Relaxed crystal structures

NbAl5 (P6322), relaxed in r2SCAN:
{"group": "P6_322", "cell": {"a": 4.965, "c": 9.006}, "sites": [["Nb", "2c", "1/3", "2/3", 0.25], ["Al", "2b", 0, 0, 0.25], ["Al", "2d", "1/3", "2/3", 0.75], ["Al", "6g", 0.666, 0, 0]]}

NbAl (P4/mmm), relaxed in r2SCAN:
{"group": "P4/mmm", "cell": {"a": 2.826, "c": 4.182}, "sites": [["Nb", "1a", 0, 0, 0], ["Al", "1d", 0.5, 0.5, 0.5]]}

NbVAl2 (P4/mmm), relaxed in r2SCAN:
{"group": "P4/mmm", "cell": {"a": 3.894, "c": 4.108}, "sites": [["Nb", "1a", 0, 0, 0], ["V", "1c", 0.5, 0.5, 0], ["Al", "2e", 0, 0.5, 0.5]]}

NbAl4 (I4/m), relaxed in r2SCAN:
{"group": "I4/m", "cell": {"a": 6.55, "c": 3.74}, "sites": [["Nb", "2a", 0, 0, 0], ["Al", "8h", 0.2032, 0.3911, 0]]}

TiAl4 (I4/m), no spin, relaxed in r2SCAN:
{"group": "I4/m", "cell": {"a": 6.455, "c": 3.81}, "sites": [["Ti", "2a", 0, 0, 0], ["Al", "8h", 0.2035, 0.3939, 0]]}

ZrNbAl6 (Fm-3m), relaxed in r2SCAN:
{"group": "Fm-3m", "cell": {"a": 8.055}, "sites": [["Nb", "4a", 0, 0, 0], ["Zr", "4b", 0.5, 0.5, 0.5], ["Al", "24d", 0, 0.25, 0.25]]}

NbAl6 (R-3), relaxed in r2SCAN:
{"group": "R-3", "cell": {"a": 7.505, "c": 6.973}, "sites": [["Nb", "3a", 0, 0, 0], ["Al", "18f", 0.4283, 0.1494, 0.003]]}

NbAl5 (C2/m), relaxed in r2SCAN:
{"group": "C2/m", "cell": {"a": 5.029, "b": 8.488, "c": 4.843, "beta": 110.41}, "sites": [["Nb", "2a", 0, 0, 0], ["Al", "4g", 0, 0.3336, 0], ["Al", "2d", 0, 0.5, 0.5], ["Al", "4h", 0, 0.1629, 0.5]]}

NbAl5 (R-3c), relaxed in r2SCAN:
{"group": "R-3c", "cell": {"a": 5.008, "c": 26.605}, "sites": [["Nb", "6b", 0, 0, 0], ["Al", "12c", 0, 0, 0.3303], ["Al", "18e", 0.3407, 0, 0.25]]}

NbAl5 (R32), relaxed in PBEsol:
{"group": "R32", "cell": {"a": 5.014, "c": 13.27}, "sites": [["Nb", "3a", 0, 0, 0], ["Al", "6c", 0, 0, 0.34], ["Al", "9e", 0.3428, 0, 0.5]]}

NbAl5 (P-62c), relaxed in r2SCAN:
{"group": "P-62c", "cell": {"a": 4.957, "c": 9.027}, "sites": [["Nb", "2c", "1/3", "2/3", 0.25], ["Al", "2b", 0, 0, 0.25], ["Al", "2d", "2/3", "1/3", 0.25], ["Al", "6g", 0.3338, 0, 0]]}

TiNbAl2 (P4/mmm), relaxed in PBEsol:
{"group": "P4/mmm", "cell": {"a": 3.956, "c": 4.09}, "sites": [["Nb", "1a", 0, 0, 0], ["Ti", "1c", 0.5, 0.5, 0], ["Al", "2e", 0, 0.5, 0.5]]}

NbAl2 (I4/mmm), relaxed in PBEsol:
{"group": "I4/mmm", "cell": {"a": 3.096, "c": 10.102}, "sites": [["Nb", "2a", 0, 0, 0], ["Al", "4e", 0, 0, 0.3286]]}

NbGaAl4 (P6322), relaxed in r2SCAN:
{"group": "P6_322", "cell": {"a": 4.958, "c": 9.071}, "sites": [["Nb", "2c", "1/3", "2/3", 0.25], ["Ga", "2b", 0, 0, 0.25], ["Al", "2d", "1/3", "2/3", 0.75], ["Al", "6g", 0.6641, 0, 0]]}

NbGaAl4 (P6322), relaxed in r2SCAN:
{"group": "P6_322", "cell": {"a": 4.986, "c": 8.931}, "sites": [["Nb", "2c", "1/3", "2/3", 0.25], ["Al", "2b", 0, 0, 0.25], ["Ga", "2d", "1/3", "2/3", 0.75], ["Al", "6g", 0.6643, 0, 0]]}

TiNb3Al20 (P312), relaxed in r2SCAN:
{"group": "P312", "cell": {"a": 4.955, "c": 18.072}, "sites": [["Ti", "1c", "1/3", "2/3", 0], ["Nb", "1d", "1/3", "2/3", 0.5], ["Nb", "2i", "2/3", "1/3", 0.2503], ["Al", "1a", 0, 0, 0], ["Al", "1b", 0, 0, 0.5], ["Al", "1e", "2/3", "1/3", 0], ["Al", "1f", "2/3", "1/3", 0.5], ["Al", "2g", 0, 0, 0.2522], ["Al", "2h", "1/3", "2/3", 0.2509], ["Al", "6l", 0.6666, -0.0002, 0.1262], ["Al", "6l", 0.3349, 0.0007, 0.3756]]}
